Relaxed structures: F-43m ThNiSn(110) on F-43m GaAs(110)

3 cells of ThNiSn(110) on 4 of GaAs(110), with [1-1-2] along [1-10]; the film is strained by −0.3% and −0.3% in the plane and +0.4% along its normal. The learned potential PET-MAD placed the film on the substrate, for up to three pairs of terminations. DFT then relaxed up to 6 Å on each side of the interface, with the rest of the substrate held and the rest of the film rigid, and the same atoms of each slab alone.

The interface (48 As, 48 Ga, 30 Ni, 30 Sn and 30 Th atoms), relaxed in r2SCAN+rVV10:
186
Lattice="7.9899 0 0 0 11.2994 0 0 0 60.48" pbc="T T F"
As 3.987 1.229 7.552
As 7.982 1.229 7.552
As 3.987 6.878 7.552
As 7.982 6.878 7.552
Ga 1.99 2.421 8.221
Ga 5.985 2.421 8.221
Ga 1.99 8.071 8.221
Ga 5.985 8.071 8.221
Ga 3.994 0.015 9.705
Ga 7.989 0.015 9.705
Ga 3.994 5.665 9.705
Ga 7.989 5.665 9.705
As 1.995 4.246 9.805
As 5.99 4.246 9.805
As 1.995 9.896 9.805
As 5.99 9.896 9.805
As 3.994 1.387 11.771
As 7.989 1.387 11.771
Ga 1.997 2.811 11.803
Ga 5.992 2.811 11.803
As 3.994 7.037 11.771
As 7.989 7.037 11.771
Ga 1.997 8.46 11.803
Ga 5.992 8.46 11.803
Ga 0 0 13.785
Ga 3.995 0 13.785
As 1.998 4.237 13.785
As 5.992 4.237 13.785
Ga 0 5.65 13.785
Ga 3.995 5.65 13.785
As 1.998 9.887 13.785
As 5.992 9.887 13.785
As 0 1.412 15.782
As 3.995 1.412 15.782
Ga 1.998 2.825 15.782
Ga 5.992 2.825 15.782
As 0 7.062 15.782
As 3.995 7.062 15.782
Ga 1.998 8.475 15.782
Ga 5.992 8.475 15.782
Ga 0 0 17.78
Ga 3.995 0 17.78
As 1.998 4.237 17.78
As 5.992 4.237 17.78
Ga 0 5.65 17.78
Ga 3.995 5.65 17.78
As 1.998 9.887 17.78
As 5.992 9.887 17.78
As 0 1.412 19.777
As 3.995 1.412 19.777
Ga 1.998 2.825 19.777
Ga 5.992 2.825 19.777
As 0 7.062 19.777
As 3.995 7.062 19.777
Ga 1.998 8.475 19.777
Ga 5.992 8.475 19.777
Ga 0 0 21.775
Ga 3.995 0 21.775
As 1.998 4.237 21.775
As 5.992 4.237 21.775
Ga 0 5.65 21.775
Ga 3.995 5.65 21.775
As 1.998 9.887 21.775
As 5.992 9.887 21.775
As 0 1.412 23.772
As 3.995 1.412 23.772
Ga 1.998 2.825 23.772
Ga 5.992 2.825 23.772
As 0 7.062 23.772
As 3.995 7.062 23.772
Ga 1.998 8.475 23.772
Ga 5.992 8.475 23.772
Ga 0.048 5.638 25.749
Ga 3.934 5.594 25.739
Ga 4.036 0.011 25.767
Ga 7.981 0.03 25.808
As 1.973 4.144 25.807
As 6.005 4.286 25.754
As 2.005 9.949 25.751
As 6.012 9.872 25.768
Ga 5.946 8.303 27.64
As 4.123 1.501 27.73
As 0.054 7.047 27.725
As 3.889 7.032 27.681
Ga 1.971 8.562 27.745
Ga 2.012 2.729 27.846
Ga 6.08 2.978 27.8
As 7.922 1.38 27.909
Ga 4.282 0.05 29.628
As 1.963 10.199 29.65
As 2.081 4.199 29.828
As 5.834 9.348 29.771
Ga 7.601 11.055 29.831
As 6.112 4.276 29.901
Ga 0.205 5.846 29.859
Ga 3.796 6.112 29.948
Th 0.619 2.288 31.79
Sn 5.792 0.638 31.918
Th 3.556 9.482 31.933
Ni 0.806 10.578 31.915
Sn 0.837 7.719 31.967
Ni 5.994 3.219 32.136
Th 6.046 6.091 32.095
Sn 3.44 4.078 32.226
Ni 3.388 6.787 32.219
Sn 1.992 0.264 34.144
Ni 1.883 3.023 34.191
Th 7.341 9.704 34.212
Sn 7.293 4.012 34.292
Ni 4.667 10.623 34.301
Th 4.618 2.143 34.411
Th 1.944 5.899 34.413
Ni 7.326 6.916 34.379
Sn 4.655 7.801 34.412
Sn 5.983 0.272 36.634
Th 0.658 2.156 36.635
Ni 5.984 3.098 36.635
Sn 3.32 4.038 36.634
Th 5.985 5.923 36.635
Ni 3.321 6.865 36.635
Sn 0.657 7.805 36.634
Th 3.322 9.689 36.635
Ni 0.657 10.631 36.635
Sn 1.988 0.272 38.955
Th 4.653 2.156 38.957
Ni 1.989 3.098 38.956
Sn 7.315 4.038 38.955
Th 1.99 5.923 38.957
Ni 7.316 6.865 38.956
Sn 4.651 7.805 38.955
Th 7.317 9.689 38.957
Ni 4.652 10.631 38.956
Sn 5.983 0.272 41.276
Th 0.658 2.156 41.278
Ni 5.984 3.098 41.277
Sn 3.32 4.038 41.276
Th 5.985 5.923 41.278
Ni 3.321 6.865 41.277
Sn 0.657 7.805 41.276
Th 3.322 9.689 41.278
Ni 0.657 10.631 41.277
Sn 1.988 0.272 43.597
Th 4.653 2.156 43.599
Ni 1.989 3.098 43.598
Sn 7.315 4.038 43.597
Th 1.99 5.923 43.599
Ni 7.316 6.865 43.598
Sn 4.651 7.805 43.597
Th 7.317 9.689 43.599
Ni 4.652 10.631 43.598
Sn 5.983 0.272 45.919
Th 0.658 2.156 45.92
Ni 5.984 3.098 45.92
Sn 3.32 4.038 45.919
Th 5.985 5.923 45.92
Ni 3.321 6.865 45.92
Sn 0.657 7.805 45.919
Th 3.322 9.689 45.92
Ni 0.657 10.631 45.92
Sn 1.988 0.272 48.24
Th 4.653 2.156 48.242
Ni 1.989 3.098 48.241
Sn 7.315 4.038 48.24
Th 1.99 5.923 48.242
Ni 7.316 6.865 48.241
Sn 4.651 7.805 48.24
Th 7.317 9.689 48.242
Ni 4.652 10.631 48.241
Sn 6.013 0.294 50.552
Th 0.681 2.176 50.591
Ni 5.962 3.087 50.569
Sn 3.35 4.06 50.552
Th 6.008 5.942 50.591
Ni 3.298 6.853 50.569
Sn 0.686 7.827 50.552
Th 3.344 9.709 50.591
Ni 0.635 10.62 50.569
Ni 1.967 3.089 52.668
Ni 7.293 6.855 52.668
Ni 4.63 10.622 52.668
Th 4.71 2.2 52.817
Th 2.046 5.967 52.817
Th 7.373 9.733 52.817
Sn 2.078 0.344 52.921
Sn 7.405 4.11 52.921
Sn 4.742 7.877 52.921

The strained slab of F-43m ThNiSn(110) alone (30 Ni, 30 Sn and 30 Th atoms), relaxed in r2SCAN+rVV10:
90
Lattice="7.9899 0 0 0 11.2994 0 0 0 34.56" pbc="T T F"
Sn 6.096 0.335 6.814
Sn 3.433 4.101 6.814
Sn 0.769 7.868 6.814
Th 0.722 2.198 6.881
Th 6.048 5.965 6.881
Th 3.385 9.731 6.881
Ni 6.033 3.123 7.132
Ni 3.37 6.889 7.132
Ni 0.707 10.656 7.132
Th 4.686 2.169 9.149
Ni 1.93 3.044 9.1
Th 2.023 5.935 9.149
Ni 7.256 6.81 9.1
Th 7.35 9.702 9.149
Ni 4.593 10.577 9.1
Sn 2.029 0.295 9.174
Sn 7.356 4.062 9.174
Sn 4.692 7.828 9.174
Sn 5.989 0.266 11.48
Th 0.664 2.15 11.482
Ni 5.99 3.092 11.481
Sn 3.326 4.032 11.48
Th 5.991 5.917 11.482
Ni 3.326 6.859 11.481
Sn 0.662 7.799 11.48
Th 3.328 9.683 11.482
Ni 0.663 10.625 11.481
Sn 1.994 0.266 13.801
Th 4.659 2.15 13.803
Ni 1.995 3.092 13.802
Sn 7.321 4.032 13.801
Th 1.996 5.917 13.803
Ni 7.321 6.859 13.802
Sn 4.657 7.799 13.801
Th 7.322 9.683 13.803
Ni 4.658 10.625 13.802
Sn 5.989 0.266 16.123
Th 0.664 2.15 16.124
Ni 5.99 3.092 16.124
Sn 3.326 4.032 16.123
Th 5.991 5.917 16.124
Ni 3.326 6.859 16.124
Sn 0.662 7.799 16.123
Th 3.328 9.683 16.124
Ni 0.663 10.625 16.124
Sn 1.994 0.266 18.444
Th 4.659 2.15 18.446
Ni 1.995 3.092 18.445
Sn 7.321 4.032 18.444
Th 1.996 5.917 18.446
Ni 7.321 6.859 18.445
Sn 4.657 7.799 18.444
Th 7.322 9.683 18.446
Ni 4.658 10.625 18.445
Sn 5.989 0.266 20.765
Th 0.664 2.15 20.767
Ni 5.99 3.092 20.766
Sn 3.326 4.032 20.765
Th 5.991 5.917 20.767
Ni 3.326 6.859 20.766
Sn 0.662 7.799 20.765
Th 3.328 9.683 20.767
Ni 0.663 10.625 20.766
Sn 1.994 0.266 23.086
Th 4.659 2.15 23.088
Ni 1.995 3.092 23.087
Sn 7.321 4.032 23.086
Th 1.996 5.917 23.088
Ni 7.321 6.859 23.087
Sn 4.657 7.799 23.086
Th 7.322 9.683 23.088
Ni 4.658 10.625 23.087
Sn 6.019 0.288 25.398
Th 0.687 2.17 25.438
Ni 5.968 3.081 25.415
Sn 3.355 4.054 25.398
Th 6.013 5.936 25.438
Ni 3.304 6.847 25.415
Sn 0.692 7.821 25.398
Th 3.35 9.703 25.438
Ni 0.641 10.614 25.415
Ni 1.972 3.082 27.515
Ni 7.299 6.849 27.515
Ni 4.636 10.615 27.515
Th 4.715 2.194 27.663
Th 2.052 5.961 27.663
Th 7.379 9.727 27.663
Sn 2.084 0.337 27.767
Sn 7.411 4.104 27.767
Sn 4.747 7.87 27.767
